Relaxed structures: P-3m1 SnSe2(0001) on I-42d CuGaSe2(101)

8 cells of SnSe2(0001) on 3 of CuGaSe2(101), with [1-100] along [11-1]; the film is strained by +2.3% and −0.4% in the plane and −0.8% along its normal. The learned potential PET-MAD placed the film on the substrate, for up to three pairs of terminations. DFT then relaxed up to 6 Å on each side of the interface, with the rest of the substrate held and the rest of the film rigid, and the same atoms of each slab alone.

The interface (30 Cu, 30 Ga, 124 Se and 32 Sn atoms), relaxed in r2SCAN+rVV10:
216
Lattice="-2.7971 6.1885 0 -13.9858 -6.1885 0 0 0 61.44" pbc="T T F"
Se -15.368 -0.883 6.733
Se -9.774 -0.883 6.733
Se -4.179 -0.883 6.733
Se -12.672 -3.274 7.744
Se -9.874 2.914 7.744
Se -4.28 2.914 7.744
Ga -14.379 0.838 7.922
Ga -8.784 0.838 7.922
Ga -3.19 0.838 7.922
Ga -11.201 -1.532 8.518
Ga -5.606 -1.532 8.518
Ga -2.809 4.657 8.518
Se -12.502 0.423 9.297
Se -6.907 0.423 9.297
Se -1.313 0.423 9.297
Cu -13.873 -3.852 9.738
Cu -11.076 2.336 9.738
Cu -5.482 2.336 9.738
Se -15.382 -2.083 10.435
Se -9.787 -2.083 10.435
Se -6.99 4.105 10.435
Cu -14.018 -0.21 11.05
Cu -8.424 -0.21 11.05
Cu -2.829 -0.21 11.05
Se -12.592 -4.522 11.669
Se -9.795 1.666 11.669
Se -4.201 1.666 11.669
Ga -11.189 -2.662 12.31
Ga -8.392 3.527 12.31
Ga -2.797 3.527 12.31
Se -12.609 -0.798 12.934
Se -7.015 -0.798 12.934
Se -4.217 5.39 12.934
Ga -13.986 -5.124 13.557
Ga -11.189 1.065 13.557
Ga -5.594 1.065 13.557
Se -9.79 -3.251 14.2
Se -6.993 2.938 14.2
Se -1.399 2.938 14.2
Cu -13.986 -1.397 14.805
Cu -8.392 -1.397 14.805
Cu -5.594 4.791 14.805
Se -15.363 0.466 15.429
Se -9.768 0.466 15.429
Se -4.174 0.466 15.429
Cu -11.189 -3.859 16.053
Cu -8.392 2.329 16.053
Cu -2.797 2.329 16.053
Se -12.587 -2.006 16.657
Se -6.993 -2.006 16.657
Se -4.196 4.183 16.657
Ga -11.189 -0.133 17.3
Ga -5.594 -0.133 17.3
Ga -2.797 6.055 17.3
Se -12.609 1.73 17.924
Se -7.014 1.73 17.924
Se -1.42 1.73 17.924
Ga -13.986 -2.595 18.548
Ga -8.392 -2.595 18.548
Ga -5.594 3.593 18.548
Se -15.384 -0.722 19.191
Se -9.79 -0.722 19.191
Se -4.196 -0.722 19.191
Cu -13.986 1.131 19.795
Cu -8.392 1.131 19.795
Cu -2.797 1.131 19.795
Se -12.566 -3.194 20.419
Se -9.768 2.994 20.419
Se -4.174 2.994 20.419
Cu -11.189 -1.331 21.043
Cu -5.594 -1.331 21.043
Cu -2.797 4.858 21.043
Se -12.587 0.523 21.647
Se -6.993 0.523 21.647
Se -1.399 0.523 21.647
Ga -13.986 -3.793 22.29
Ga -11.189 2.396 22.29
Ga -5.594 2.396 22.29
Se -15.406 -1.93 22.914
Se -9.812 -1.93 22.914
Se -7.014 4.259 22.914
Ga -13.986 -0.066 23.538
Ga -8.392 -0.066 23.538
Ga -2.797 -0.066 23.538
Se -12.587 -4.382 24.181
Se -9.79 1.806 24.181
Se -4.196 1.806 24.181
Cu -11.189 -2.529 24.785
Cu -8.392 3.66 24.785
Cu -2.797 3.66 24.785
Se -12.566 -0.665 25.409
Se -6.971 -0.665 25.409
Se -4.174 5.523 25.409
Cu -13.975 -5.009 26.031
Cu -11.167 1.174 26.044
Cu -5.606 1.208 26.039
Se -15.353 -3.123 26.572
Se -9.758 -3.136 26.584
Se -7.002 3.074 26.634
Ga -13.974 -1.286 27.303
Ga -8.366 -1.3 27.306
Ga -5.594 4.922 27.296
Se -15.361 0.612 27.868
Se -9.748 0.6 27.883
Se -4.145 0.653 27.858
Ga -11.093 -3.719 28.507
Ga -2.69 2.532 28.512
Ga -8.293 2.441 28.595
Se -12.561 -1.893 29.205
Se -4.174 4.368 29.2
Se -7 -1.902 29.251
Cu -11.499 0.219 29.345
Cu -5.859 0.169 29.327
Cu -0.315 0.308 29.388
Se -12.83 1.746 30.462
Se -7.101 1.735 30.484
Se -1.588 1.9 30.474
Cu -8.563 -2.682 30.847
Cu -13.58 -3.191 30.919
Cu -5.426 3.285 30.869
Se -12.701 -3.731 33.05
Se -9.057 -2.171 33.098
Se -15.832 -1.474 33.127
Se -5.604 -0.648 33.133
Se -12.262 0.055 33.134
Se -8.889 1.672 33.152
Se -5.22 3.21 33.209
Se -2.165 0.755 33.285
Sn -14.867 -3.527 34.713
Sn -11.384 -1.942 34.679
Sn -7.843 -0.398 34.711
Sn -14.487 0.261 34.666
Sn -7.554 3.465 34.697
Sn -4.345 1.054 34.824
Sn -10.979 1.872 34.772
Sn -3.986 4.992 34.864
Se -10.457 -4.03 36.18
Se -13.833 -5.541 36.295
Se -6.927 -2.456 36.298
Se -13.575 -1.724 36.27
Se -10.074 -0.218 36.291
Se -6.602 1.409 36.268
Se -3.051 2.903 36.343
Se -3.469 -1.008 36.369
Se -12.638 -3.792 39.307
Se -9.142 -2.245 39.307
Se -15.785 -1.472 39.307
Se -5.645 -0.698 39.307
Se -12.289 0.076 39.307
Se -2.149 0.849 39.307
Se -8.792 1.623 39.307
Se -5.296 3.17 39.307
Sn -14.854 -3.537 40.868
Sn -11.357 -1.99 40.868
Sn -7.861 -0.443 40.868
Sn -14.504 0.33 40.868
Sn -4.364 1.104 40.868
Sn -11.008 1.877 40.868
Sn -7.511 3.425 40.868
Sn -4.015 4.972 40.868
Se -13.922 -5.608 42.43
Se -10.426 -4.06 42.43
Se -6.93 -2.513 42.43
Se -13.573 -1.74 42.43
Se -3.433 -0.966 42.43
Se -10.076 -0.193 42.43
Se -6.58 1.355 42.43
Se -3.084 2.902 42.43
Se -12.638 -3.792 45.477
Se -9.142 -2.245 45.477
Se -15.785 -1.472 45.477
Se -5.645 -0.698 45.477
Se -12.289 0.076 45.477
Se -2.149 0.849 45.477
Se -8.792 1.623 45.477
Se -5.296 3.17 45.477
Sn -14.854 -3.537 47.039
Sn -11.357 -1.99 47.039
Sn -7.861 -0.443 47.039
Sn -14.504 0.33 47.039
Sn -4.364 1.104 47.039
Sn -11.008 1.877 47.039
Sn -7.511 3.425 47.039
Sn -4.015 4.972 47.039
Se -13.922 -5.608 48.601
Se -10.426 -4.06 48.601
Se -6.93 -2.513 48.601
Se -13.573 -1.74 48.601
Se -3.433 -0.966 48.601
Se -10.076 -0.193 48.601
Se -6.58 1.355 48.601
Se -3.084 2.902 48.601
Se -12.635 -3.794 51.609
Se -9.138 -2.247 51.609
Se -15.781 -1.473 51.609
Se -5.642 -0.7 51.609
Se -12.285 0.074 51.609
Se -2.145 0.848 51.609
Se -8.789 1.621 51.609
Se -5.292 3.168 51.609
Sn -14.847 -3.538 53.171
Sn -11.35 -1.99 53.171
Sn -7.854 -0.443 53.171
Sn -14.497 0.33 53.171
Sn -4.357 1.104 53.171
Sn -11 1.877 53.171
Sn -7.504 3.424 53.171
Sn -4.008 4.972 53.171
Se -13.915 -5.603 54.727
Se -10.419 -4.056 54.727
Se -6.922 -2.509 54.727
Se -13.566 -1.735 54.727
Se -3.426 -0.962 54.727
Se -10.069 -0.188 54.727
Se -6.573 1.359 54.727
Se -3.076 2.906 54.727

The strained slab of P-3m1 SnSe2(0001) alone (64 Se and 32 Sn atoms), relaxed in r2SCAN+rVV10:
96
Lattice="-2.7971 6.1885 0 -13.9858 -6.1885 0 0 0 34.56" pbc="T T F"
Se -12.639 -3.755 6.508
Se -9.143 -2.208 6.508
Se -15.786 -1.435 6.508
Se -5.646 -0.661 6.508
Se -12.29 0.112 6.508
Se -2.15 0.886 6.508
Se -8.793 1.66 6.508
Se -5.297 3.207 6.508
Sn -14.851 -3.504 8.062
Sn -11.355 -1.957 8.062
Sn -7.859 -0.41 8.062
Sn -14.502 0.363 8.062
Sn -4.362 1.137 8.062
Sn -11.005 1.91 8.062
Sn -7.509 3.458 8.062
Sn -4.012 5.005 8.062
Se -13.919 -5.572 9.624
Se -10.422 -4.024 9.624
Se -6.926 -2.477 9.624
Se -13.569 -1.704 9.624
Se -3.429 -0.93 9.624
Se -10.072 -0.157 9.623
Se -6.576 1.39 9.624
Se -3.08 2.938 9.623
Se -12.639 -3.765 12.632
Se -9.143 -2.218 12.632
Se -15.786 -1.444 12.632
Se -5.646 -0.671 12.632
Se -12.29 0.103 12.632
Se -2.15 0.876 12.632
Se -8.793 1.65 12.632
Se -5.297 3.197 12.632
Sn -14.854 -3.51 14.194
Sn -11.358 -1.963 14.194
Sn -7.862 -0.416 14.194
Sn -14.505 0.358 14.194
Sn -4.365 1.131 14.194
Sn -11.008 1.905 14.194
Sn -7.512 3.452 14.194
Sn -4.016 4.999 14.194
Se -13.923 -5.58 15.756
Se -10.427 -4.033 15.756
Se -6.931 -2.486 15.756
Se -13.574 -1.712 15.756
Se -3.434 -0.939 15.756
Se -10.077 -0.165 15.756
Se -6.581 1.382 15.756
Se -3.084 2.929 15.756
Se -12.639 -3.765 18.803
Se -9.143 -2.218 18.803
Se -15.786 -1.444 18.803
Se -5.646 -0.671 18.803
Se -12.29 0.103 18.803
Se -2.15 0.876 18.803
Se -8.793 1.65 18.803
Se -5.297 3.197 18.803
Sn -14.854 -3.51 20.364
Sn -11.358 -1.963 20.364
Sn -7.862 -0.416 20.364
Sn -14.505 0.358 20.364
Sn -4.365 1.131 20.364
Sn -11.008 1.905 20.364
Sn -7.512 3.452 20.364
Sn -4.016 4.999 20.364
Se -13.923 -5.58 21.926
Se -10.427 -4.033 21.926
Se -6.931 -2.486 21.926
Se -13.574 -1.712 21.926
Se -3.434 -0.939 21.926
Se -10.077 -0.165 21.926
Se -6.581 1.382 21.926
Se -3.084 2.929 21.926
Se -12.636 -3.767 24.935
Se -9.139 -2.219 24.935
Se -15.782 -1.446 24.935
Se -5.643 -0.672 24.935
Se -12.286 0.101 24.935
Se -2.146 0.875 24.935
Se -8.79 1.648 24.935
Se -5.293 3.195 24.935
Sn -14.847 -3.51 26.497
Sn -11.351 -1.963 26.497
Sn -7.854 -0.416 26.497
Sn -14.498 0.358 26.497
Sn -4.358 1.131 26.497
Sn -11.001 1.905 26.497
Sn -7.505 3.452 26.497
Sn -4.008 4.999 26.497
Se -13.916 -5.576 28.052
Se -10.42 -4.029 28.052
Se -6.923 -2.482 28.052
Se -13.566 -1.708 28.052
Se -3.427 -0.934 28.052
Se -10.07 -0.161 28.052
Se -6.574 1.386 28.052
Se -3.077 2.933 28.052

The interface (30 Cu, 30 Ga, 124 Se and 32 Sn atoms), relaxed in r2SCAN+rVV10:
216
Lattice="-2.7971 6.1885 0 -13.9858 -6.1885 0 0 0 61.44" pbc="T T F"
Se -12.968 1.667 6.519
Se -7.374 1.667 6.519
Se -1.78 1.667 6.519
Cu -14.066 -5.806 7.209
Cu -11.269 0.382 7.209
Cu -5.675 0.382 7.209
Cu -14.308 -3.24 7.805
Cu -8.714 -3.24 7.805
Cu -5.917 2.949 7.805
Se -15.28 -0.962 8.102
Se -9.686 -0.962 8.102
Se -4.092 -0.962 8.102
Ga -13.901 1.01 8.61
Ga -8.307 1.01 8.61
Ga -2.712 1.01 8.61
Se -12.566 -3.348 9.355
Se -9.768 2.841 9.355
Se -4.174 2.84 9.355
Ga -11.184 -1.436 9.952
Ga -5.59 -1.436 9.952
Ga -2.793 4.752 9.952
Se -12.591 0.419 10.59
Se -6.996 0.419 10.59
Se -1.402 0.419 10.59
Cu -13.991 -3.923 11.194
Cu -11.194 2.265 11.194
Cu -5.6 2.265 11.194
Se -15.363 -2.063 11.817
Se -9.768 -2.063 11.817
Se -6.971 4.126 11.817
Cu -13.986 -0.2 12.441
Cu -8.392 -0.199 12.441
Cu -2.797 -0.199 12.441
Se -12.587 -4.535 13.046
Se -9.79 1.654 13.046
Se -4.196 1.654 13.046
Ga -11.189 -2.662 13.689
Ga -8.392 3.527 13.689
Ga -2.797 3.527 13.689
Se -12.609 -0.798 14.312
Se -7.015 -0.798 14.312
Se -4.217 5.39 14.312
Ga -13.986 -5.124 14.936
Ga -11.189 1.065 14.936
Ga -5.594 1.065 14.936
Se -9.79 -3.251 15.579
Se -6.993 2.938 15.579
Se -1.399 2.938 15.579
Cu -13.986 -1.397 16.184
Cu -8.392 -1.397 16.184
Cu -5.594 4.791 16.184
Se -15.363 0.466 16.808
Se -9.768 0.466 16.808
Se -4.174 0.466 16.808
Cu -11.189 -3.859 17.431
Cu -8.392 2.329 17.431
Cu -2.797 2.329 17.431
Se -12.587 -2.006 18.036
Se -6.993 -2.006 18.036
Se -4.196 4.183 18.036
Ga -11.189 -0.133 18.679
Ga -5.594 -0.133 18.679
Ga -2.797 6.055 18.679
Se -12.609 1.73 19.303
Se -7.014 1.73 19.303
Se -1.42 1.73 19.303
Ga -13.986 -2.595 19.927
Ga -8.392 -2.595 19.927
Ga -5.594 3.593 19.927
Se -15.384 -0.722 20.57
Se -9.79 -0.722 20.57
Se -4.196 -0.722 20.57
Cu -13.986 1.131 21.174
Cu -8.392 1.131 21.174
Cu -2.797 1.131 21.174
Se -12.566 -3.194 21.798
Se -9.768 2.994 21.798
Se -4.174 2.994 21.798
Cu -11.189 -1.331 22.422
Cu -5.594 -1.331 22.422
Cu -2.797 4.858 22.422
Se -12.587 0.523 23.026
Se -6.993 0.523 23.026
Se -1.399 0.523 23.026
Ga -13.986 -3.793 23.669
Ga -11.189 2.396 23.669
Ga -5.594 2.396 23.669
Se -15.406 -1.93 24.293
Se -9.812 -1.93 24.293
Se -7.014 4.259 24.293
Ga -13.986 -0.066 24.917
Ga -8.392 -0.066 24.917
Ga -2.797 -0.066 24.917
Se -12.583 -4.388 25.564
Se -9.796 1.79 25.566
Se -4.194 1.796 25.562
Cu -11.19 -2.522 26.193
Cu -8.405 3.656 26.174
Cu -2.804 3.662 26.181
Se -12.581 -0.652 26.79
Se -6.986 -0.663 26.783
Se -4.182 5.534 26.784
Cu -13.874 -5.072 27.488
Cu -11.075 1.109 27.505
Cu -5.475 1.092 27.486
Se -15.287 -3.163 27.932
Se -9.688 -3.165 27.947
Se -6.897 2.998 27.91
Ga -14.006 -1.192 28.697
Ga -8.391 -1.198 28.704
Ga -2.806 -1.235 28.677
Ga -11.57 -3.574 29.314
Ga -8.762 2.6 29.297
Ga -3.182 2.565 29.282
Se -15.479 0.548 29.482
Se -9.866 0.535 29.492
Se -4.276 0.497 29.466
Se -12.519 -1.788 30.44
Se -6.91 -1.815 30.446
Se -4.183 4.288 30.448
Se -6.827 4.032 33.345
Se -14.195 -2.954 33.408
Se -10.633 -1.395 33.38
Se -7.176 0.188 33.364
Se -13.799 0.918 33.373
Se -3.639 1.715 33.368
Se -10.318 2.446 33.383
Se -3.294 5.624 33.425
Sn -11.935 -3.205 34.925
Sn -8.445 -1.649 34.938
Sn -4.948 -0.092 34.903
Sn -8.098 2.223 34.939
Sn -4.6 3.776 34.911
Sn -15.087 -0.871 34.977
Sn -11.582 0.675 34.957
Sn -1.454 1.464 35.006
Se -13.194 -4.984 36.534
Se -9.73 -3.454 36.502
Se -6.231 -1.894 36.48
Se -12.861 -1.142 36.499
Se -2.758 -0.376 36.496
Se -9.363 0.407 36.512
Se -5.871 1.968 36.476
Se -2.416 3.524 36.531
Se -14.155 -2.943 39.523
Se -10.658 -1.396 39.523
Se -7.162 0.151 39.523
Se -13.805 0.925 39.523
Se -3.665 1.698 39.523
Se -10.309 2.472 39.523
Se -6.812 4.019 39.523
Se -3.316 5.566 39.523
Sn -11.94 -3.198 41.085
Sn -8.443 -1.651 41.085
Sn -15.086 -0.877 41.085
Sn -4.947 -0.103 41.085
Sn -11.59 0.67 41.085
Sn -1.45 1.444 41.085
Sn -8.093 2.217 41.085
Sn -4.597 3.764 41.085
Se -13.22 -4.995 42.647
Se -9.724 -3.448 42.647
Se -6.227 -1.901 42.647
Se -12.871 -1.127 42.647
Se -2.731 -0.354 42.647
Se -9.374 0.42 42.647
Se -5.878 1.967 42.647
Se -2.381 3.514 42.647
Se -14.155 -2.943 45.694
Se -10.658 -1.396 45.694
Se -7.162 0.151 45.694
Se -13.805 0.925 45.694
Se -3.665 1.698 45.694
Se -10.309 2.472 45.694
Se -6.812 4.019 45.694
Se -3.316 5.566 45.694
Sn -11.94 -3.198 47.255
Sn -8.443 -1.651 47.255
Sn -15.086 -0.877 47.255
Sn -4.947 -0.103 47.255
Sn -11.59 0.67 47.255
Sn -1.45 1.444 47.255
Sn -8.093 2.217 47.255
Sn -4.597 3.764 47.255
Se -13.22 -4.995 48.817
Se -9.724 -3.448 48.817
Se -6.227 -1.901 48.817
Se -12.871 -1.127 48.817
Se -2.731 -0.354 48.817
Se -9.374 0.42 48.817
Se -5.878 1.967 48.817
Se -2.381 3.514 48.817
Se -14.158 -2.941 51.826
Se -10.662 -1.394 51.826
Se -7.165 0.153 51.826
Se -13.809 0.926 51.826
Se -3.669 1.7 51.826
Se -10.312 2.474 51.826
Se -6.816 4.021 51.826
Se -3.319 5.568 51.826
Sn -11.947 -3.198 53.388
Sn -8.45 -1.65 53.388
Sn -15.093 -0.877 53.388
Sn -4.954 -0.103 53.388
Sn -11.597 0.67 53.388
Sn -1.457 1.444 53.388
Sn -8.101 2.217 53.388
Sn -4.604 3.764 53.388
Se -13.227 -5 54.943
Se -9.731 -3.453 54.943
Se -6.235 -1.906 54.943
Se -12.878 -1.132 54.943
Se -2.738 -0.358 54.943
Se -9.381 0.415 54.943
Se -5.885 1.962 54.943
Se -2.389 3.509 54.943
